Relaxed structures: MoSeS on MoTe2

In the stack, the two sheets are strained by up to about 3% to share a cell.

The stack (Mo16S9Se9Te14), relaxed in r2SCAN+rVV10:
48
Lattice="9.5474 0 0 -4.7737 8.2683 0 0 0 24.4238" pbc="T T F"
Te 4.092 0.787 7.022
Te 0.682 1.969 7.022
Te 6.82 3.15 7.022
Te 3.409 4.331 7.022
Te 0 5.512 7.023
Te -3.41 6.694 7.022
Te 2.728 7.874 7.022
Mo 6.137 1.182 8.795
Mo 2.73 2.362 8.794
Mo -0.682 3.545 8.795
Mo 5.455 4.724 8.793
Mo 2.046 5.905 8.796
Mo -1.364 7.087 8.796
Mo 4.773 8.267 8.795
Te 4.092 0.786 10.572
Te 0.686 1.969 10.563
Te 6.819 3.154 10.57
Te 3.412 4.33 10.573
Te 0.002 5.513 10.573
Te -3.413 6.688 10.569
Te 2.723 7.877 10.568
S 0.307 2.007 14.198
S 3.491 2.01 14.186
S 6.674 2.003 14.187
S -1.283 4.763 14.185
S 1.899 4.765 14.184
S 5.086 4.763 14.182
S -2.87 7.525 14.19
S 0.311 7.518 14.183
S 3.497 7.518 14.193
Mo 0.311 0.17 15.734
Mo 3.494 0.172 15.73
Mo 6.675 0.168 15.73
Mo -1.283 2.926 15.732
Mo 1.901 2.927 15.731
Mo 5.084 2.926 15.729
Mo -2.872 5.683 15.729
Mo 0.309 5.682 15.729
Mo 3.493 5.681 15.729
Se 0.31 2.008 17.447
Se 3.492 2.008 17.444
Se 6.675 2.006 17.445
Se -1.281 4.764 17.444
Se 1.901 4.764 17.444
Se 5.083 4.764 17.444
Se -2.872 7.52 17.445
Se 0.31 7.519 17.444
Se 3.492 7.519 17.445
